Relaxed crystal structures

Sc5SeS5 (C2/m), relaxed in r2SCAN+rVV10:
{"group": "C2/m", "cell": {"a": 11.64, "b": 5.229, "c": 7.39, "beta": 108.19}, "sites": [["Sc", "2a", 0, 0, 0], ["Sc", "4i", 0.3312, 0, 0.6529], ["Sc", "4i", 0.3362, 0, 0.1812], ["Se", "2b", 0, 0.5, 0], ["S", "2d", 0, 0.5, 0.5], ["S", "4i", 0.1644, 0, 0.3322], ["S", "4i", 0.1717, 0, 0.8402]]}

Sc2Hf3S9 (P-3m1), relaxed in r2SCAN+rVV10:
{"group": "P-3m1", "cell": {"a": 10.927, "c": 6.105}, "sites": [["Sc", "1a", 0, 0, 0], ["Sc", "1b", 0, 0, 0.5], ["Sc", "2d", "1/3", "2/3", -0.0098], ["Hf", "6g", 0.3398, 0, 0], ["S", "6i", 0.1096, 0.8904, 0.2442], ["S", "6i", 0.4453, 0.5547, 0.2344], ["S", "6i", 0.7819, 0.2181, 0.2321]]}

Zr7Se12S2 (P-3), relaxed in r2SCAN+rVV10:
{"group": "P-3", "cell": {"a": 10.025, "c": 6.082}, "sites": [["Zr", "1b", 0, 0, 0.5], ["Zr", "6g", 0.4312, 0.145, 0.0012], ["S", "2d", "2/3", "1/3", 0.2253], ["Se", "6g", 0.2435, 0.195, 0.2579], ["Se", "6g", 0.0933, 0.4722, 0.2565]]}

Hf7Se12S2 (P-3), relaxed in r2SCAN+rVV10:
{"group": "P-3", "cell": {"a": 9.909, "c": 6.056}, "sites": [["Hf", "1b", 0, 0, 0.5], ["Hf", "6g", 0.431, 0.1449, 0.0017], ["S", "2d", "2/3", "1/3", 0.2259], ["Se", "6g", 0.2435, 0.1952, 0.2579], ["Se", "6g", 0.0937, 0.4727, 0.2551]]}

Zr7Se8S6 (P-3), relaxed in r2SCAN+rVV10:
{"group": "P-3", "cell": {"a": 9.941, "c": 6.072}, "sites": [["Zr", "1b", 0, 0, 0.5], ["Zr", "6g", 0.4317, 0.1427, -0.0006], ["Se", "2d", "2/3", "1/3", 0.2648], ["Se", "6g", 0.2455, 0.1961, 0.2609], ["S", "6g", 0.0982, 0.4737, 0.2278]]}

Zr7Se2S12 (P-3), relaxed in r2SCAN+rVV10:
{"group": "P-3", "cell": {"a": 9.756, "c": 5.815}, "sites": [["Zr", "1b", 0, 0, 0.5], ["Zr", "6g", 0.4248, 0.141, -0.0006], ["Se", "2d", "2/3", "1/3", 0.2728], ["S", "6g", 0.2401, 0.1916, 0.2552], ["S", "6g", 0.097, 0.475, 0.2416]]}

ZrSeS (P-31m), relaxed in r2SCAN+rVV10:
{"group": "P-31m", "cell": {"a": 12.964, "c": 6.033}, "sites": [["Zr", "1b", 0, 0, 0.5], ["Zr", "2c", "1/3", "2/3", 0], ["Zr", "3f", 0.5, 0, 0], ["Zr", "6i", 0.1696, 0.8304, 0], ["Se", "6k", 0.1723, 0, 0.2581], ["Se", "6k", 0.6672, 0, 0.2633], ["S", "12l", 0.1667, 0.5022, 0.2351]]}

ZrSeS (Imma), relaxed in r2SCAN+rVV10:
{"group": "Imma", "cell": {"a": 7.608, "b": 7.421, "c": 10.503}, "sites": [["Zr", "4b", 0, 0, 0.5], ["Zr", "4d", 0.25, 0.25, 0.75], ["Se", "8h", 0, -0.0067, 0.7564], ["S", "8i", 0.2337, 0.25, 0.5062]]}

ZrSe2 (Fd-3m), relaxed in r2SCAN+rVV10:
{"group": "Fd-3m", "origin": 2, "cell": {"a": 10.775}, "sites": [["Zr", "16c", 0, 0, 0], ["Se", "32e", 0.2501, 0.2501, 0.2501]]}
